Relaxed surfaces of Ir4AlGa3 (P4/mmm)

Miller indices refer to the conventional cell with roughly a = 3.0 Å, c = 12.0 Å. A slab's termination, or an adsorbate's site, needn't be the most stable one. Unless it was free, the lattice is the bulk crystal's, which may come from another functional.

A (110) slab (5 Al, 15 Ga and 20 Ir atoms), relaxed in r2SCAN:
40
Lattice="4.2657 0 0 0 12.0857 0 0 0 22.8514" pbc="T T F"
Ga 2.133 3.02 6.906
Ga 2.133 6.043 6.936
Ga 2.133 9.066 6.906
Al 2.133 0 7.148
Ir 0 1.518 7.289
Ir 0 4.526 7.274
Ir 0 7.56 7.274
Ir 0 10.568 7.289
Al 0 0 9.282
Ga 0 3.019 9.275
Ga 0 6.043 9.264
Ga 0 9.066 9.275
Ir 2.133 1.493 9.363
Ir 2.133 4.522 9.368
Ir 2.133 7.563 9.368
Ir 2.133 10.593 9.363
Al 2.133 0 11.426
Ir 0 1.494 11.426
Ga 2.133 3.014 11.426
Ir 0 4.528 11.426
Ga 2.133 6.043 11.426
Ir 0 7.557 11.426
Ga 2.133 9.071 11.426
Ir 0 10.592 11.426
Ir 2.133 1.493 13.489
Ir 2.133 4.522 13.483
Ir 2.133 7.563 13.483
Ir 2.133 10.593 13.489
Al 0 0 13.569
Ga 0 3.019 13.577
Ga 0 6.043 13.587
Ga 0 9.066 13.577
Ir 0 1.518 15.562
Ir 0 4.526 15.577
Ir 0 7.56 15.577
Ir 0 10.568 15.562
Al 2.133 0 15.704
Ga 2.133 3.02 15.946
Ga 2.133 6.043 15.916
Ga 2.133 9.066 15.946

A (001) slab (2 Al, 6 Ga and 8 Ir atoms), relaxed in r2SCAN:
16
Lattice="4.2657 0 0 0 4.2657 0 0 0 26.4057" pbc="T T F"
Ga 2.133 0 7.403
Ir 0 0 8.745
Ir 2.133 2.133 8.745
Ga 0 2.133 10.051
Ga 2.133 0 10.219
Ir 0 0 11.731
Ir 2.133 2.133 11.731
Al 2.133 0 13.223
Al 0 2.133 13.183
Ir 0 0 14.675
Ir 2.133 2.133 14.675
Ga 0 2.133 16.187
Ga 2.133 0 16.355
Ir 0 0 17.661
Ir 2.133 2.133 17.661
Ga 0 2.133 19.003

A (104) slab (5 Al, 15 Ga and 20 Ir atoms), relaxed in r2SCAN:
40
Lattice="3.0163 0 0 0 17.0774 0 0 0 22.8935" pbc="T T F"
Ga 1.508 3.221 6.94
Ga 1.508 7.483 6.962
Ga 1.508 11.741 6.961
Al 1.508 16.002 7.11
Ir 0 1.086 7.294
Ir 0 5.354 7.3
Ir 0 9.613 7.309
Ir 0 13.855 7.296
Ga 1.508 1.094 9.281
Ga 1.508 5.36 9.303
Ga 1.508 9.619 9.311
Al 1.508 13.855 9.287
Ir 0 15.993 9.341
Ir 0 3.234 9.398
Ir 0 7.489 9.406
Ir 0 11.743 9.393
Ir 0 1.055 11.418
Ga 1.508 3.211 11.447
Al 1.508 11.75 11.447
Ir 0 13.869 11.422
Ga 1.508 16.002 11.425
Ir 0 5.367 11.476
Ga 1.508 7.497 11.469
Ir 0 9.63 11.472
Ir 0 3.189 13.496
Ir 0 11.757 13.5
Ir 0 16.01 13.487
Ga 1.508 1.062 13.591
Ga 1.508 5.328 13.613
Ir 0 7.506 13.552
Al 1.508 9.645 13.607
Ga 1.508 13.88 13.583
Ir 0 1.068 15.594
Ir 0 5.336 15.599
Ir 0 9.645 15.598
Ir 0 13.886 15.585
Al 1.508 7.498 15.784
Ga 1.508 11.758 15.932
Ga 1.508 16.016 15.931
Ga 1.508 3.201 15.953

A (103) slab (10 Al, 30 Ga and 40 Ir atoms), relaxed in r2SCAN:
80
Lattice="6.0326 0 0 0 15.098 0 0 0 26.3926" pbc="T T F"
Al 1.508 13.815 7.369
Ga 4.524 9.774 7.542
Ga 1.508 9.89 7.577
Ir 3.075 11.902 7.672
Ir 5.974 11.902 7.672
Ga 1.508 5.699 8.117
Ga 4.524 5.732 8.144
Ir 0.025 7.834 8.218
Ir 2.991 7.834 8.218
Ga 4.524 1.587 8.649
Ga 1.508 1.627 8.72
Ir 3.026 3.702 8.791
Ir 6.023 3.702 8.791
Ir 0.001 14.632 9.227
Ir 3.015 14.632 9.227
Al 1.508 12.353 9.599
Al 4.524 12.485 9.57
Ir 3.022 10.281 9.999
Ir 6.027 10.281 9.999
Ga 1.508 8.177 10.203
Ga 4.524 8.163 10.182
Ir 0 6.074 10.598
Ir 3.017 6.074 10.598
Ga 1.508 3.958 10.785
Ga 4.524 3.951 10.788
Ir 0 1.837 11.131
Ir 3.017 1.837 11.131
Ga 1.508 14.835 11.27
Ga 4.524 14.844 11.311
Ir 3.017 12.709 11.686
Ir 6.032 12.709 11.686
Al 1.508 10.583 11.987
Al 4.524 10.591 11.987
Ir 3.019 8.485 12.331
Ir 6.03 8.485 12.331
Ga 1.508 6.355 12.617
Ga 4.524 6.354 12.618
Ir 3.02 4.245 12.937
Ir 6.029 4.245 12.937
Ga 1.508 2.125 13.192
Ga 4.524 2.126 13.201
Ir 0.004 0.006 13.456
Ir 3.013 0.006 13.456
Ga 1.508 12.995 13.775
Ga 4.524 12.994 13.776
Ir 0.003 10.864 14.062
Ir 3.013 10.864 14.062
Al 1.508 8.758 14.406
Al 4.524 8.766 14.405
Ir 0.001 6.639 14.706
Ir 3.016 6.639 14.706
Ga 1.508 4.505 15.081
Ga 4.524 4.514 15.122
Ir 0 2.414 15.262
Ir 3.016 2.414 15.262
Ga 1.508 0.3 15.605
Ga 4.524 0.293 15.608
Ir 0 13.275 15.795
Ir 3.016 13.275 15.795
Ga 1.508 11.186 16.21
Ga 4.524 11.172 16.189
Ir 0.006 9.067 16.394
Ir 3.01 9.067 16.394
Al 1.508 6.864 16.823
Al 4.524 6.996 16.794
Ir 3.017 4.717 17.166
Ir 6.032 4.717 17.166
Ir 0.009 0.549 17.601
Ir 3.007 0.549 17.601
Ga 4.524 2.624 17.672
Ga 1.508 2.664 17.744
Ir 3.042 11.515 18.174
Ir 6.007 11.515 18.174
Ga 1.508 13.617 18.248
Ga 4.524 13.65 18.275
Ir 0.059 7.447 18.721
Ir 2.957 7.447 18.721
Ga 4.524 9.459 18.816
Ga 1.508 9.575 18.851
Al 4.524 5.534 19.024
